Relaxed surfaces of Bi4O9 (R-3m)

Miller indices refer to the conventional cell with roughly a = 9.6 Å, c = 14.7 Å. A slab's termination, or an adsorbate's site, needn't be the most stable one. Unless it was free, the lattice is the bulk crystal's, which may come from another functional.

A (10-14) slab (24 Bi and 54 O atoms), relaxed in r2SCAN:
78
Lattice="9.6947 0 0 0 12.258 0 0 0 24.7218" pbc="T T F"
Bi 6.771 3.595 6.887
O 1.817 3.185 7.147
O 0.123 0.025 7.429
O 5.201 4.58 7.741
O 2.976 11.393 7.756
O 6.836 11.363 7.766
O 1.731 4.191 7.88
O 8.277 4.531 7.91
O 6.748 1.971 8.195
Bi 8.146 0.529 8.483
Bi 1.797 0.732 8.511
Bi 4.852 6.496 8.514
O 4.866 9.026 8.684
O 1.943 8.627 8.79
O 7.765 8.717 8.857
O 9.508 1.891 9.353
Bi 3.232 10.195 9.38
Bi 9.475 4.082 9.535
Bi 6.432 10.227 9.455
O 3.169 6.137 9.878
O 9.64 6.483 9.922
O 6.45 6.277 9.966
O 1.635 11.535 10.128
O 8.042 11.572 10.203
O 4.82 11.259 10.252
Bi 1.628 7.655 10.554
Bi 8.033 7.713 10.615
O 1.801 3.614 11.136
O 7.916 3.74 11.145
O 4.867 3.998 11.078
O 0.017 8.877 11.248
O 3.087 9.045 11.237
O 6.578 9.082 11.299
Bi 3.218 5.063 11.756
Bi 6.411 5.135 11.812
Bi 0.085 11.173 11.782
O 0.054 1.275 12.232
O 1.845 6.52 12.255
O 7.824 6.529 12.313
O 6.718 1.089 12.409
O 3.002 1.098 12.466
O 4.793 6.343 12.49
Bi 8.131 2.483 12.909
Bi 4.762 8.703 12.94
Bi 1.629 2.554 12.966
O 7.964 10.793 13.423
O 1.761 10.83 13.485
O 4.83 10.998 13.474
O 9.675 3.619 13.643
O 6.627 3.877 13.577
O 3.047 4.004 13.586
Bi 6.509 12.163 14.107
Bi 3.219 12.221 14.168
O 6.5 8.304 14.518
O 0.027 8.616 14.47
O 3.213 8.341 14.594
O 4.902 1.134 14.8
O 8.092 1.34 14.756
O 1.678 1.481 14.844
Bi 5.067 3.536 15.187
Bi 8.11 9.648 15.267
Bi 1.615 9.68 15.342
O 5.034 5.727 15.369
O 2.905 11.249 15.932
O 6.777 11.158 15.865
O 9.676 10.849 16.038
Bi 9.69 1.121 16.208
Bi 3.05 6.886 16.21
Bi 6.396 7.088 16.239
O 7.794 5.646 16.527
O 6.265 3.086 16.812
O 3.117 3.427 16.842
O 9.342 3.038 16.981
O 1.871 8.483 16.966
O 7.706 8.512 16.956
O 4.724 7.592 17.293
O 3.03 4.433 17.575
Bi 7.771 4.022 17.835

A (12-32) slab (32 Bi and 72 O atoms), relaxed in r2SCAN with the first 42 atoms held:
104
Lattice="11.4496 0 0 1.6204 12.1504 0 0 0 26.1115" pbc="T T F"
O 8.061 0.683 10.943
Bi 0.81 0.902 11.12
Bi 8.706 2.941 11.104
Bi 5.175 4.951 11.102
O 5.087 9.024 11.115
O 2.348 9.102 11.219
O 9.449 5.233 11.309
O 5.009 1.012 11.379
O 3.956 11.686 11.811
O 10.966 7.465 11.88
O 6.618 3.595 11.971
O 3.879 3.673 12.074
Bi 3.79 7.747 12.088
Bi 11.71 9.757 12.085
Bi 8.155 11.796 12.07
O 12.354 12.015 12.246
O 8.007 7.754 12.562
O 5.241 6.319 12.746
O 0.959 1.935 12.901
O 9.522 10.379 12.908
Bi 5.175 2.389 13.038
Bi 9.515 6.441 13.074
O 2.282 6.895 13.211
O 6.789 10.602 13.203
O 9.449 2.511 13.366
O 6.683 1.076 13.55
O 3.956 8.966 13.865
Bi 10.9 1.084 14.024
O 10.812 5.157 14.037
Bi 8.155 9.185 14.042
Bi 4.601 11.223 14.026
O 8.073 5.235 14.141
O 3.724 1.366 14.231
O 12.354 9.295 14.301
O 9.681 7.818 14.733
O 5.241 3.597 14.802
O 2.513 11.878 14.893
Bi 9.515 3.879 15.01
Bi 5.985 5.889 15.007
Bi 2.431 7.928 14.992
O 11.224 11.956 14.996
O 6.629 8.147 15.168
Bi 8.911 2.201 7.199
O 10.974 2.453 7.244
O 4.052 7.063 7.495
O 9.261 10.258 7.596
O 1.922 4.215 7.654
Bi 10.934 9.084 8.075
O 4.482 8.095 8.19
O 9.25 0.527 8.256
Bi 6.739 4.927 8.312
O 3.474 9.025 8.304
O 6.288 0.808 8.38
O 10.405 4.772 8.654
Bi 2.457 5.884 8.787
Bi 0.445 3.31 8.852
O 8.003 3.302 8.863
O 12.399 7.28 8.974
O 9.686 7.621 8.958
O 5.255 11.374 9.06
Bi 9.318 11.624 9.115
O 4.979 4.097 9.153
Bi 4.398 1.169 9.252
O 1.917 2.042 9.734
O 2.244 11.553 9.663
O 10.869 10.211 9.864
Bi 10.789 6.282 10.022
O 6.767 5.868 10.123
Bi 3.859 10.362 10.135
O 1.122 4.935 10.223
O 10.771 2.284 10.36
O 7.891 10.753 10.358
O 3.694 6.346 10.494
O 10.996 2.484 15.617
O 3.919 6.546 15.751
O 8.42 10.227 15.753
O 2.118 3.895 15.888
O 7.923 2.962 15.988
Bi 12.452 10.619 15.976
Bi 3.901 2.548 16.089
O 5.442 10.769 16.248
O 1.324 6.789 16.378
O 2.617 9.428 16.449
Bi 10.292 7.661 16.86
O 9.711 4.733 16.959
Bi 6.993 9.356 16.997
O 2.291 1.55 17.137
O 11.055 9.607 17.052
O 5.004 1.21 17.154
O 6.687 5.528 17.249
Bi 0.783 2.947 17.325
Bi 2.796 5.52 17.26
O 4.285 4.058 17.458
O 8.402 8.022 17.731
Bi 7.951 3.903 17.799
O 12.836 11.955 17.807
O 10.208 0.735 17.922
O 5.44 8.303 17.856
Bi 5.376 11.896 18.036
O 1.319 4.615 18.458
O 7.049 10.722 18.516
O 10.638 1.767 18.617
O 3.717 6.378 18.868
Bi 5.78 6.629 18.912

A (20-25) slab (40 Bi and 90 O atoms), relaxed in r2SCAN:
130
Lattice="9.6947 0 0 -4.8474 17.1922 0 0 0 26.6544" pbc="T T F"
Bi 6.737 4.817 6.803
O 4.853 11.124 7.215
O 5.209 6.102 7.343
O 2.053 4.127 7.454
O -1.381 5.865 7.539
O -2.156 10.308 7.712
O 2.148 10.283 7.676
Bi 4.937 8.072 7.801
O 1.896 5.314 7.897
O -0.003 1.358 8.012
Bi 3.237 12.034 8.251
Bi -3.248 12.06 8.269
O -1.618 13.197 8.37
O 1.62 13.191 8.358
O 2.963 0.645 8.496
O 6.705 3.531 8.458
O 6.77 0.576 8.553
O 4.832 13.263 8.835
Bi 1.66 2.256 8.913
Bi 8.059 2.121 9
O -0.011 8.295 9.014
Bi -0.18 5.791 9.247
O 3.231 7.921 9.156
O 6.526 8.033 9.244
O -0.169 3.581 9.528
Bi 1.674 9.509 9.517
Bi -1.626 9.585 9.562
O 0.043 10.856 9.949
Bi 0.008 13.295 9.878
O -0.021 15.607 9.865
O 3.218 10.957 10.062
O 6.49 11.008 10.097
O -3.017 15.407 10.138
O 2.967 15.397 10.191
Bi 1.591 16.93 10.425
Bi -1.651 16.962 10.351
O 4.919 6.06 10.704
O 1.618 1.25 10.802
O 7.994 1.257 10.904
O 7.938 5.789 10.946
O 4.825 0.919 10.956
O 1.844 5.638 10.955
Bi 3.26 7.168 11.222
Bi 6.471 7.285 11.305
O 1.858 8.681 11.39
O -1.819 8.792 11.457
O -1.758 13.175 11.68
O 1.735 13.159 11.688
O 4.836 13.354 11.747
O 4.831 8.584 11.759
Bi 4.841 10.989 11.783
Bi -3.218 14.716 12.065
Bi 3.193 14.694 12.114
O -1.734 16.231 12.406
O 0.021 3.576 12.51
O 4.83 16.004 12.514
O 1.684 16.19 12.464
Bi 0.046 1.224 12.579
O 6.745 3.469 12.621
O 2.973 3.381 12.655
Bi 1.64 4.928 12.96
Bi 8.127 4.957 12.964
O 3.158 6.444 13.231
O 6.616 6.476 13.259
O -0.039 11.232 13.275
O 0.039 6.177 13.379
O 3.078 10.932 13.396
O 6.536 10.964 13.423
Bi -1.64 12.48 13.695
Bi 1.567 12.451 13.69
O 2.95 13.939 14.033
O -2.973 14.027 13.999
O 4.865 1.404 14.141
O -0.021 13.832 14.144
Bi -0.046 16.184 14.075
O 1.734 1.177 14.249
O 8.011 1.218 14.19
Bi 6.502 2.715 14.541
Bi 3.218 2.693 14.59
O 4.859 4.055 14.908
Bi 4.854 6.42 14.872
O 4.864 8.825 14.895
O 1.758 4.234 14.974
O 7.959 4.249 14.966
O 1.819 8.617 15.197
O -1.858 8.728 15.265
Bi 3.224 10.124 15.35
Bi 6.435 10.24 15.433
O 1.757 11.62 15.708
O -1.844 11.77 15.7
O 4.87 16.489 15.698
O 1.701 16.152 15.751
O -1.618 16.158 15.852
O 4.776 11.348 15.951
Bi 8.104 0.479 16.229
Bi 1.651 0.447 16.303
O 3.017 2.001 16.516
O 6.728 2.012 16.463
O 3.205 6.4 16.557
O 6.477 6.451 16.592
O -0.043 6.552 16.706
O 0.021 1.802 16.789
Bi -0.008 4.114 16.777
Bi 1.626 7.824 17.093
Bi -1.674 7.9 17.137
O 0.169 13.827 17.126
O 3.169 9.375 17.41
Bi 0.18 11.618 17.407
O 6.464 9.487 17.498
O 0.011 9.113 17.64
Bi -1.66 15.152 17.742
Bi 1.636 15.287 17.654
O 4.863 4.145 17.819
O 2.924 16.833 18.102
O 2.99 13.877 18.196
O -2.963 16.764 18.158
O 1.618 4.211 18.285
O 8.074 4.217 18.296
Bi 3.248 5.348 18.385
Bi 6.458 5.374 18.403
O 0.003 16.051 18.643
O -1.896 12.095 18.757
O 2.156 7.101 18.943
Bi 4.757 9.337 18.853
O 7.547 7.126 18.978
O 1.381 11.544 19.115
O -2.053 13.281 19.201
O 4.486 11.306 19.311
O 4.841 6.284 19.439
Bi 2.958 12.591 19.851

A (0001) slab (24 Bi and 54 O atoms), relaxed in r2SCAN:
78
Lattice="9.6947 0 0 -4.8474 8.3959 0 0 0 29.4245" pbc="T T F"
Bi 0 0 7.512
O 1.61 0.929 8.516
O 8.085 0.929 8.516
O 0 3.34 8.501
O 4.847 6.537 8.516
O -1.955 6.726 8.501
O 1.955 6.726 8.501
O 4.847 0.675 8.582
O 3.008 3.86 8.582
O 6.686 3.86 8.582
Bi -1.604 2.824 9.697
Bi 1.604 2.824 9.697
Bi -3.204 5.595 9.697
Bi 3.204 5.595 9.697
Bi -1.6 8.373 9.697
Bi 1.6 8.373 9.697
O 2.936 1.695 10.789
O 6.759 1.695 10.789
O -1.649 4.645 10.837
O 1.649 4.645 10.837
O 4.847 5.006 10.789
O 0 7.502 10.837
O 0 1.998 10.89
O -3.117 7.397 10.89
O 3.117 7.397 10.89
Bi 0 0 12.211
Bi 0 5.597 12.227
O 0 3.601 13.516
O -1.729 6.595 13.516
O 1.729 6.595 13.516
O 4.847 0.621 13.576
O 1.697 0.98 13.608
O 7.998 0.98 13.608
O 2.962 3.887 13.576
O 6.733 3.887 13.576
O 4.847 6.436 13.608
Bi -1.605 2.817 14.712
Bi 1.605 2.817 14.712
Bi -3.211 5.597 14.712
Bi 3.211 5.597 14.712
Bi -1.605 8.378 14.712
Bi 1.605 8.378 14.712
O 3.15 1.819 15.816
O 6.545 1.819 15.816
O 0 2.177 15.849
O 4.847 4.758 15.816
O -2.962 7.307 15.849
O 2.962 7.307 15.849
O -1.729 4.599 15.909
O 1.729 4.599 15.909
O 0 7.593 15.909
Bi 4.847 2.799 17.213
Bi 0 5.597 17.198
O 4.847 0.8 18.535
O 3.117 3.798 18.535
O 6.578 3.798 18.535
O 1.911 1.103 18.636
O 7.783 1.103 18.636
O 0 3.693 18.587
O 4.847 6.189 18.636
O -1.649 6.549 18.587
O 1.649 6.549 18.587
Bi -1.6 2.822 19.727
Bi 1.6 2.822 19.727
Bi -3.204 5.6 19.727
Bi 3.204 5.6 19.727
Bi -1.604 8.371 19.727
Bi 1.604 8.371 19.727
O 0 2.124 20.843
O -3.008 7.334 20.843
O 3.008 7.334 20.843
O 3.238 1.869 20.908
O 6.457 1.869 20.908
O -1.955 4.469 20.924
O 1.955 4.469 20.924
O 4.847 4.657 20.908
O 0 7.855 20.924
Bi 4.847 2.799 21.912

A (01-15) slab (32 Bi and 72 O atoms), relaxed in r2SCAN:
104
Lattice="9.6947 0 0 4.8474 14.8576 0 0 0 25.653" pbc="T T F"
O 9.695 5.263 6.195
O 4.847 9.07 6.535
Bi 1.897 5.549 6.929
Bi 7.798 5.549 6.929
O 3.739 9.446 7.179
O 5.956 9.446 7.179
O 4.847 3.421 7.817
O 9.695 0.018 8.102
O 2.869 0.804 8.123
O 6.825 0.804 8.123
O 8.151 7.135 8.131
O 11.239 7.135 8.131
Bi 4.847 11.269 8.422
O 1.7 4.114 8.485
O 7.995 4.114 8.485
Bi 3.17 2.699 8.903
Bi 6.525 2.699 8.903
Bi 9.695 8.255 8.933
O 6.565 12.608 9.037
O 12.825 12.608 9.037
O 9.695 12.219 9.113
Bi 6.416 14.756 9.471
Bi 12.973 14.756 9.471
O 7.785 10.039 9.871
O 11.605 10.039 9.871
O 4.847 2.222 10.217
O 4.847 10.001 10.168
O 1.66 1.918 10.308
O 8.034 1.918 10.308
Bi 8.097 12.059 10.422
Bi 11.293 12.059 10.422
O 9.695 7.023 10.818
O 7.998 14.161 10.765
O 11.392 14.161 10.765
O 4.847 14.449 10.8
Bi 9.695 3.246 10.964
O 3.04 7.507 10.957
O 6.655 7.507 10.957
Bi 3.16 9.513 11.469
Bi 6.535 9.513 11.469
O 1.85 4.716 11.85
O 7.845 4.716 11.85
O 9.695 11.756 11.805
Bi 4.847 0.689 11.934
O 6.797 11.488 11.977
O 12.593 11.488 11.977
O 4.847 4.56 12.157
Bi 8.079 6.796 12.262
Bi 11.31 6.796 12.262
O 8.12 8.914 12.786
O 11.269 8.914 12.786
O 4.847 9.028 12.775
O 9.695 2.001 12.878
O 3.273 2.115 12.867
O 6.422 2.115 12.867
Bi 3.232 4.233 13.391
Bi 6.463 4.233 13.391
O 9.695 6.469 13.496
Bi 9.695 10.34 13.719
O 6.797 14.399 13.676
O 12.593 14.399 13.676
O 2.998 6.313 13.803
O 6.697 6.313 13.803
O 9.695 14.13 13.848
Bi 1.687 1.516 14.184
Bi 8.007 1.516 14.184
O 1.807 3.522 14.696
O 7.887 3.522 14.696
Bi 4.847 7.783 14.689
O 4.847 4.006 14.835
O 4.847 11.438 14.853
O 7.998 11.726 14.888
O 11.392 11.726 14.888
Bi 8.097 13.828 15.231
Bi 11.293 13.828 15.231
O 3.187 9.111 15.345
O 6.508 9.111 15.345
O 9.695 8.807 15.436
O 9.695 1.028 15.485
O 2.937 0.99 15.782
O 6.758 0.99 15.782
Bi 6.416 11.131 16.182
Bi 12.973 11.131 16.182
O 9.695 13.668 16.54
O 6.565 13.278 16.616
O 12.825 13.278 16.616
Bi 4.847 2.774 16.72
Bi 8.017 8.33 16.75
Bi 11.372 8.33 16.75
O 3.147 6.915 17.168
O 6.548 6.915 17.168
Bi 4.847 14.617 17.231
O 3.303 3.894 17.522
O 6.391 3.894 17.522
O 7.717 10.225 17.53
O 11.673 10.225 17.53
O 4.847 11.011 17.551
O 9.695 7.608 17.836
O 1.108 1.583 18.474
O 8.587 1.583 18.474
Bi 2.951 5.48 18.724
Bi 6.744 5.48 18.724
O 9.695 1.959 19.118
O 4.847 5.766 19.458

A (11-23) slab (24 Bi and 54 O atoms), relaxed in r2SCAN with the first 29 atoms held:
78
Lattice="7.5013 0 0 -1.2366 15.5794 0 0 0 24.8272" pbc="T T F"
O 3.543 8.685 10.641
O 1.392 3.518 10.708
O 5.742 13.947 10.819
O 4.604 0.272 11.019
O 6.752 5.665 11.038
O 1.214 10.682 11.086
Bi 6.704 0.321 11.426
Bi 1.277 5.538 11.404
Bi 3.353 10.699 11.404
O 3.305 5.877 11.591
O 1.341 0.521 11.673
O 5.453 10.934 11.739
Bi -0.379 9.202 11.985
Bi 1.697 14.4 11.997
O 3.367 12.667 12.243
O 1.214 7.5 12.309
O 6.752 2.145 12.391
Bi 1.277 2.484 12.578
Bi 3.353 7.701 12.556
Bi 5.467 12.903 12.578
O 3.305 2.357 12.944
O 0.104 12.919 12.896
O 5.453 7.75 12.963
O 3.078 9.655 13.163
O 1.163 4.504 13.274
O 5.276 14.916 13.341
O 2.307 15.215 14.119
O 0.156 10.048 14.187
O 5.742 4.897 14.297
O 1.154 0.426 7.139
Bi 4.667 4.372 7.205
O 1.162 12.788 7.328
O 5.112 2.284 7.405
O -0.444 7.499 7.365
O 4.633 9.262 7.698
O 3.132 14.948 7.929
Bi 1.081 14.715 8.044
Bi 6.604 9.382 8.131
O 1.208 9.747 8.059
O 2.927 3.891 8.215
O 6.612 4.468 8.201
Bi 1.287 2.672 8.555
O 4.634 6.3 8.605
Bi 3.19 7.927 8.601
Bi 4.751 1.077 8.96
O -0.848 11.269 8.994
Bi 6.738 6.319 9.072
Bi 1.216 11.609 9.07
O 2.685 1.122 9.258
O 1.354 6.344 9.433
O 6.766 1.12 9.502
O 3.255 11.451 9.475
O 6.543 8.347 9.936
O 1.067 13.66 9.883
O 3.292 6.889 14.512
O 5.491 12.274 14.523
O 1.201 1.666 14.554
Bi 3.305 1.664 14.918
Bi 0.022 12.059 14.949
Bi 5.376 6.828 14.967
O 0.066 6.933 15.096
O 2.111 12.329 15.17
O 5.45 1.804 15.309
Bi 6.951 0.018 15.391
Bi 1.436 5.285 15.464
O 0.049 14.008 15.82
O 3.413 3.522 15.878
Bi 2.228 14.227 15.932
Bi 5.536 3.883 16.026
O 5.578 8.616 15.967
Bi 0.104 9.027 16.07
O 4.204 14.401 16.35
O 0.037 3.911 16.415
O 3.019 0.543 16.661
O -0.14 11.027 16.723
O 5.053 5.76 16.782
O 1.722 7.913 17.407
O 1.492 6.66 17.519

A (10-14) slab (24 Bi and 54 O atoms), relaxed in r2SCAN with the first 26 atoms held:
78
Lattice="9.6947 0 0 0 12.258 0 0 0 24.359" pbc="T T F"
Bi 1.636 7.642 10.651
Bi 8.059 7.642 10.651
O 4.847 4.059 11.013
O 1.706 3.739 11.186
O 7.989 3.739 11.186
O 0 8.849 11.319
O 3.143 9.029 11.343
O 6.552 9.029 11.343
Bi 3.242 5.103 11.784
Bi 6.453 5.103 11.784
Bi 0 11.219 11.799
O 0 1.284 12.176
O 2.962 1.077 12.344
O 6.733 1.077 12.344
O 1.886 6.541 12.378
O 7.809 6.541 12.378
O 4.847 6.333 12.546
Bi 1.606 2.515 12.938
Bi 8.089 2.515 12.938
Bi 4.847 8.656 12.923
O 1.704 10.846 13.378
O 7.99 10.846 13.378
O 4.847 11.027 13.403
O 3.142 3.879 13.536
O 6.553 3.879 13.536
O 0 3.558 13.708
Bi 2.952 3.736 6.67
Bi 6.743 3.736 6.67
O 0 12.069 7.069
O 2.961 1.833 7.442
O 6.733 1.833 7.442
O 4.847 4.45 7.487
O 2.976 11.183 7.705
O 6.719 11.183 7.705
O 1.633 4.565 7.942
O 8.062 4.565 7.942
Bi 1.635 0.445 8.207
Bi 8.06 0.445 8.207
Bi 4.847 6.669 8.6
O 4.847 8.892 8.816
O 0 1.745 8.915
O 1.94 8.63 8.89
O 7.755 8.63 8.89
Bi 0 4.124 9.284
Bi 3.222 10.183 9.493
Bi 6.473 10.183 9.493
O 3.246 6.273 9.962
O 6.449 6.273 9.962
O 0 6.444 9.964
O 1.652 11.561 10.064
O 8.043 11.561 10.064
O 4.847 11.241 10.22
Bi 3.222 12.201 14.058
Bi 6.473 12.201 14.058
O 0 8.712 14.442
O 3.18 8.309 14.576
O 6.514 8.309 14.576
O 4.847 1.12 14.712
O 1.719 1.433 14.794
O 7.976 1.433 14.794
Bi 4.847 3.654 15.009
Bi 1.656 9.659 15.255
Bi 8.039 9.659 15.255
O 4.847 5.666 15.36
O 2.898 11.245 15.821
O 6.796 11.245 15.821
O 0 10.993 15.948
Bi 0 0.876 16.106
Bi 3.143 7.01 16.374
Bi 6.552 7.01 16.374
O 1.839 8.617 16.963
O 7.856 8.617 16.963
O 4.847 7.856 17.136
O 0 1.956 17.696
O 3.81 3.687 17.67
O 5.884 3.687 17.67
O 3.883 4.749 18.27
O 5.812 4.749 18.27

A (10-14) slab (24 Bi and 54 O atoms), relaxed in r2SCAN with the first 26 atoms held:
78
Lattice="9.6947 0 0 0 12.258 0 0 0 24.359" pbc="T T F"
Bi 1.636 7.642 10.651
Bi 8.059 7.642 10.651
O 4.847 4.059 11.013
O 1.706 3.739 11.186
O 7.989 3.739 11.186
O 0 8.849 11.319
O 3.143 9.029 11.343
O 6.552 9.029 11.343
Bi 3.242 5.103 11.784
Bi 6.453 5.103 11.784
Bi 0 11.219 11.799
O 0 1.284 12.176
O 2.962 1.077 12.344
O 6.733 1.077 12.344
O 1.886 6.541 12.378
O 7.809 6.541 12.378
O 4.847 6.333 12.546
Bi 1.606 2.515 12.938
Bi 8.089 2.515 12.938
Bi 4.847 8.656 12.923
O 1.704 10.846 13.378
O 7.99 10.846 13.378
O 4.847 11.027 13.403
O 3.142 3.879 13.536
O 6.553 3.879 13.536
O 0 3.558 13.708
Bi 2.945 3.76 6.644
Bi 6.75 3.76 6.644
O 0 12.052 7.091
O 2.908 1.826 7.324
O 6.787 1.826 7.324
O 4.847 4.437 7.479
O 2.983 11.188 7.71
O 6.712 11.188 7.71
O 1.637 4.563 7.947
O 8.057 4.563 7.947
Bi 1.637 0.451 8.205
Bi 8.058 0.451 8.205
Bi 4.847 6.67 8.601
O 4.847 8.89 8.821
O 0 1.743 8.922
O 1.942 8.628 8.89
O 7.753 8.628 8.89
Bi 0 4.126 9.283
Bi 3.221 10.185 9.495
Bi 6.474 10.185 9.495
O 3.246 6.273 9.963
O 6.449 6.273 9.963
O 0 6.445 9.964
O 1.653 11.556 10.073
O 8.042 11.556 10.073
O 4.847 11.239 10.225
Bi 3.223 12.201 14.056
Bi 6.472 12.201 14.056
O 0 8.717 14.444
O 3.18 8.31 14.575
O 6.515 8.31 14.575
O 4.847 1.122 14.71
O 1.714 1.43 14.794
O 7.981 1.43 14.794
Bi 4.847 3.657 15.016
Bi 1.658 9.66 15.255
Bi 8.036 9.66 15.255
O 4.847 5.669 15.352
O 2.901 11.248 15.821
O 6.794 11.248 15.821
O 0 11 15.945
Bi 0 0.873 16.102
Bi 3.142 7.009 16.373
Bi 6.553 7.009 16.373
O 1.84 8.622 16.963
O 7.855 8.622 16.963
O 4.847 7.854 17.136
O 3.797 3.676 17.635
O 5.897 3.676 17.635
O 0 1.945 17.697
O 3.89 4.724 18.259
O 5.805 4.724 18.259

A (20-25) slab (40 Bi and 90 O atoms), relaxed in r2SCAN with the first 45 atoms held:
130
Lattice="9.6947 0 0 -4.8474 17.1922 0 0 0 26.3337" pbc="T T F"
O -2.962 13.974 11.26
O 2.962 13.974 11.26
O 1.704 1.201 11.384
O 7.99 1.201 11.384
O 4.847 1.383 11.372
Bi 0 16.156 11.373
O 0 13.805 11.466
Bi 3.211 2.698 11.787
Bi 6.483 2.698 11.787
O 4.847 8.783 12.108
O 4.847 4.013 12.202
O 1.704 4.194 12.19
O 7.99 4.194 12.19
Bi 4.847 6.432 12.201
O -1.886 8.613 12.314
O 1.886 8.613 12.314
Bi 3.242 10.141 12.61
Bi 6.453 10.141 12.61
O -1.706 11.597 12.925
O 1.706 11.597 12.925
O 4.847 16.451 12.855
O -1.706 16.171 13.088
O 1.706 16.171 13.088
O 4.847 11.316 13.157
Bi 1.606 0.434 13.403
Bi 8.089 0.434 13.403
O 2.962 1.962 13.699
O 6.733 1.962 13.699
Bi 0 4.143 13.812
O 3.143 6.38 13.823
O 6.552 6.38 13.823
O 0 6.562 13.811
O 0 1.792 13.905
Bi -1.636 7.877 14.226
Bi 1.636 7.877 14.226
O 0 13.962 14.547
O 0 9.192 14.641
O 3.143 9.374 14.629
O 6.552 9.374 14.629
Bi 0 11.611 14.64
O -2.962 13.793 14.753
O 2.962 13.793 14.753
Bi -1.606 15.32 15.049
Bi 1.606 15.32 15.049
O 4.847 4.438 15.294
O -2.082 9.839 6.937
O 2.083 9.838 6.936
O 0.001 11.303 7.133
O 0 16.098 7.091
O -2.73 15.442 7.46
O 2.731 15.442 7.46
O -1.644 10.771 7.622
O 1.647 10.771 7.621
Bi 0 13.448 7.559
O 4.847 6.497 7.846
Bi 3.211 0.05 7.909
Bi 6.484 0.05 7.909
O 1.55 1.123 8.147
O 8.145 1.123 8.148
O 1.867 5.652 8.239
O 7.829 5.652 8.239
O 4.848 1.283 8.355
Bi 3.109 7.359 8.542
Bi 6.587 7.359 8.541
O 4.848 13.552 8.87
O -1.621 13.265 8.967
O 1.622 13.265 8.967
O 4.849 8.929 9.231
Bi 4.847 10.928 9.171
Bi -3.22 14.818 9.354
Bi 3.221 14.818 9.354
Bi 0 1.378 9.699
O -0.001 3.573 9.702
O 4.847 16.11 9.799
O -1.651 16.238 9.787
O 1.651 16.238 9.787
O 2.969 3.368 9.887
O 6.725 3.368 9.887
Bi 1.636 4.962 10.126
Bi 8.059 4.962 10.127
O 0 11.281 10.413
O 3.178 6.44 10.526
O 6.516 6.44 10.525
O 3.158 11.003 10.598
O 6.536 11.003 10.598
O 0 6.109 10.7
Bi -1.596 12.474 10.994
Bi 1.596 12.474 10.994
O -3.079 16.781 15.378
O 3.078 16.781 15.378
O 1.673 4.094 15.545
O 8.023 4.094 15.546
O 0 16.466 15.656
Bi 3.237 5.627 15.857
Bi 6.458 5.627 15.857
O -1.837 7.124 16.128
O 1.836 7.124 16.128
O 4.847 11.684 16.197
Bi 4.847 9.267 16.341
O -1.658 11.511 16.264
O 1.657 11.511 16.265
O 4.847 6.967 16.363
Bi -3.206 12.976 16.635
Bi 3.206 12.976 16.636
O -1.594 14.436 17.044
O 1.593 14.436 17.043
O 0.001 2.027 17.071
O 4.847 14.312 17.083
Bi 4.847 16.614 17.28
Bi 1.6 3.392 17.514
Bi 8.096 3.393 17.514
O 3.288 9.405 17.706
O 6.407 9.405 17.706
O 2.966 4.892 17.804
O 6.728 4.892 17.804
O 2.882 2.007 18.215
O 6.815 2.007 18.216
O -0.001 9.427 18.25
Bi -1.726 10.611 18.242
Bi 1.726 10.611 18.244
Bi 0 14.216 18.458
O 0.001 4.239 18.561
O -2.917 12.385 18.562
O 2.916 12.386 18.562
O -0.001 12.069 18.67
O -3.222 16.479 18.712
O 3.222 16.478 18.713
O 0 16.86 19.072
Bi 2.946 0.492 19.633
Bi 6.749 0.491 19.633
